Relaxed surfaces of Ba3Bi2O (Pbam)

Miller indices refer to the conventional cell with roughly a = 12.7 Å, b = 12.8 Å, c = 5.1 Å. A slab's termination, or an adsorbate's site, needn't be the most stable one. Unless it was free, the lattice is the bulk crystal's, which may come from another functional.

A (010) slab (12 Ba, 8 Bi and 4 O atoms), relaxed in r2SCAN+rVV10:
24
Lattice="5.1204 0 0 0 12.649 0 0 0 28.4022" pbc="T T F"
Ba 0 9.209 8.039
O 2.56 9.768 8.415
Ba 2.56 12.169 9
Bi 0 6.106 9.594
Bi 0 1.503 10.417
Ba 2.56 8.496 10.818
Ba 2.56 4.074 11.082
Bi 0 11.166 11.258
Bi 0 6.639 12.576
Ba 2.56 0.482 13.135
O 2.56 2.943 13.341
Ba 0 3.339 13.924
Ba 0 9.664 14.478
O 2.56 9.267 15.061
Ba 2.56 6.807 15.268
Bi 0 0.314 15.827
Bi 0 4.842 17.144
Ba 2.56 10.398 17.32
Ba 2.56 2.172 17.584
Bi 0 7.827 17.985
Bi 0 12.43 18.808
Ba 2.56 5.845 19.402
O 2.56 3.444 19.987
Ba 0 2.884 20.363

A (120) slab (24 Ba, 16 Bi and 8 O atoms), relaxed in r2SCAN+rVV10:
48
Lattice="5.1204 0 0 0 28.4305 0 0 0 26.6032" pbc="T T F"
Bi 0 22.52 7.949
Ba 2.56 10.105 8.611
Ba 2.56 25.306 8.599
Bi 0 7.459 8.669
Ba 0 3.898 8.799
Ba 2.56 15.475 8.846
Ba 0 18.789 8.881
Bi 0 12.963 9.23
Bi 0 28.041 9.231
O 2.56 17.977 9.3
O 2.56 3.809 9.587
Ba 2.56 21.78 10.062
O 2.56 24.15 10.728
Ba 2.56 1.801 11.048
Ba 2.56 5.938 10.977
O 2.56 10.207 10.995
Bi 0 15.237 11.346
Ba 0 9.492 11.485
Ba 0 24.388 11.526
Ba 2.56 17.803 11.91
Ba 2.56 12.482 11.961
Bi 0 20.489 12.089
Bi 0 27.852 12.174
Bi 0 3.904 12.812
Bi 0 6.767 13.791
Bi 0 11.249 14.429
Bi 0 18.613 14.514
Ba 2.56 26.62 14.642
Ba 2.56 21.299 14.693
Ba 0 1.179 15.118
Ba 0 14.714 15.077
Bi 0 23.864 15.257
O 2.56 0.464 15.608
Ba 2.56 4.733 15.626
Ba 2.56 8.87 15.555
O 2.56 14.951 15.875
Ba 2.56 17.321 16.541
O 2.56 6.862 17.016
O 2.56 21.125 17.304
Bi 0 11.061 17.372
Bi 0 26.139 17.373
Ba 0 20.312 17.722
Ba 0 6.773 17.804
Ba 2.56 23.627 17.757
Bi 0 3.212 17.935
Ba 2.56 0.566 17.993
Ba 2.56 13.795 18.004
Bi 0 16.581 18.654

A (130) slab (36 Ba, 24 Bi and 12 O atoms), relaxed in r2SCAN+rVV10 with the first 32 atoms held:
72
Lattice="5.1204 0 0 0 40.1034 0 0 0 29.8786" pbc="T T F"
Bi 0 9.272 11.995
Bi 0 14.082 12.401
Bi 0 34.459 12.512
Bi 0 29.105 12.634
O 2.56 17.793 12.672
Ba 2.56 31.735 12.931
O 2.56 24.288 13.223
Ba 2.56 11.533 13.37
Ba 2.56 20.066 13.709
Ba 0 23.776 13.687
Ba 2.56 26.721 13.795
Ba 2.56 0.792 13.975
Ba 0 3.737 14.083
Ba 2.56 7.447 14.061
Ba 2.56 15.98 14.4
O 2.56 3.225 14.546
Ba 2.56 35.881 14.839
O 2.56 9.72 15.098
Bi 0 38.511 15.136
Bi 0 33.158 15.258
Bi 0 13.431 15.369
Ba 0 9.841 15.778
Bi 0 18.241 15.775
Bi 0 21.241 16.087
Ba 0 29.641 16.084
Bi 0 26.051 16.493
Bi 0 6.324 16.604
Bi 0 0.971 16.726
O 2.56 29.762 16.764
Ba 2.56 3.601 17.023
O 2.56 36.257 17.315
Ba 2.56 23.502 17.462
Ba 0 5.566 7.91
Bi 0 2.081 8.356
O 2.56 5.907 8.514
Ba 2.56 39.896 9.231
Ba 2.56 8.01 9.878
Ba 0 31.892 9.986
Ba 2.56 28.838 10.122
Ba 2.56 35.446 10.095
Ba 2.56 3.955 10.313
O 2.56 31.385 10.332
O 2.56 37.766 10.661
Ba 2.56 23.745 10.828
Bi 0 26.558 10.889
Bi 0 21.298 11.219
Bi 0 1.388 11.322
Bi 0 6.212 11.591
Ba 0 37.969 11.634
Ba 0 17.767 11.86
Ba 2.56 38.727 17.611
Ba 2.56 31.964 17.796
Ba 0 35.614 17.857
Ba 2.56 12.79 18.092
Ba 0 15.758 18.185
Ba 2.56 19.435 18.262
Ba 2.56 27.918 18.585
O 2.56 15.161 18.69
Ba 2.56 7.585 18.876
O 2.56 21.732 19.224
Bi 0 4.89 19.256
Bi 0 10.256 19.284
Bi 0 25.453 19.409
Ba 0 21.781 20.048
Bi 0 30.166 19.978
Bi 0 33.009 20.073
Bi 0 18.189 20.686
Bi 0 12.876 20.928
Ba 2.56 15.67 21.079
O 2.56 8.048 21.525
Ba 0 7.38 21.728
Ba 2.56 10.527 21.719

A (221) slab (48 Ba, 32 Bi and 16 O atoms), relaxed in r2SCAN+rVV10:
96
Lattice="16.2749 0 0 6.444 15.2202 0 0 0 31.2364" pbc="T T F"
Ba 3.669 0.907 8.196
Bi 16.613 1.234 9.076
Bi 4.72 8.053 9.541
O 11.438 14.775 9.471
Ba 8.219 8.772 9.947
O 8.708 6.498 9.991
Bi 16.609 15.015 10.035
Bi 11.947 9.659 10.056
Ba 14.902 11.661 10.189
Ba 13.225 1.692 10.268
Ba 6.823 5.05 10.307
Ba 15.705 4.661 10.505
Ba 18.832 12.379 10.47
Ba 10.509 12.763 10.672
Ba 10.903 6.183 10.933
Ba 6.656 0.595 10.951
Bi 9.704 2.671 10.989
Bi 14.306 7.99 11.055
Bi 2.39 1.927 11.241
Ba 17.921 8.649 11.161
O 17.004 11.019 11.249
Bi 5.235 10.343 11.465
Ba 6.76 13.745 11.46
O 14.207 3.296 11.854
O 8.779 12.762 12.492
O 5.998 4.682 12.672
Bi 19.908 14.676 12.985
Bi 17.923 5.583 13.055
Bi 13.057 13.04 13.142
Ba 5.106 7.031 13.208
Ba 15.968 2.346 13.454
Bi 8.723 7.755 13.538
Ba 16.35 14.982 13.613
Ba 11.803 9.607 13.681
Ba 12.112 2.944 13.791
Ba 4.139 3.264 13.833
Ba 15.553 10.421 13.811
Ba 7.965 4.14 14.108
Ba 7.485 10.901 14.057
Ba 9.664 14.187 14.33
Bi 6.499 0.554 14.621
Bi 11.026 6.145 14.65
Ba 14.614 6.792 14.568
Ba 19.966 11.402 14.687
Bi 18.158 8.148 14.769
Bi 22.281 14.313 14.932
O 13.83 9.143 15.143
O 10.828 1.341 15.331
O 5.612 10.369 15.905
O 2.61 2.568 16.094
Bi 16.877 12.617 16.304
Ba 12.749 0.308 16.549
Bi 14.557 3.562 16.467
Bi 5.414 5.565 16.587
Bi 9.941 11.157 16.615
Ba 18.101 4.919 16.668
Ba 13.22 12.743 16.906
Ba 8.475 7.57 17.129
Ba 8.954 0.809 17.179
Ba 0.886 1.29 17.426
Ba 12.3 8.447 17.403
Ba 4.328 8.766 17.445
Ba 4.636 2.103 17.556
Ba 6.534 11.948 17.624
Bi 7.717 3.955 17.698
Ba 16.747 9.364 17.782
Ba 11.334 4.679 18.028
Bi 9.827 13.89 18.095
Bi 14.792 6.127 18.182
Bi 19.251 12.254 18.251
O 10.442 7.028 18.564
O 14.105 14.168 18.745
O 18.507 8.414 19.382
Bi 11.205 1.368 19.771
Ba 16.124 13.186 19.776
O 15.711 0.691 19.987
Bi 14.05 9.784 19.995
Ba 14.793 3.061 20.076
Bi 2.134 3.721 20.182
Bi 6.736 9.039 20.247
Ba 5.537 5.527 20.303
Ba 9.784 11.115 20.285
Ba 12.375 14.167 20.565
Ba 17.009 7.049 20.731
Ba 20.327 14.551 20.766
Ba 9.617 6.66 20.93
Ba 1.538 0.049 21.048
Ba 19.49 10.019 20.969
Bi 4.493 2.052 21.18
O 7.732 5.212 21.245
Bi 6.275 11.915 21.201
Ba 8.221 2.939 21.29
Bi 11.72 3.657 21.695
O 11.445 12.155 21.766
Bi 16.102 10.476 22.16
Ba 12.771 10.803 23.04
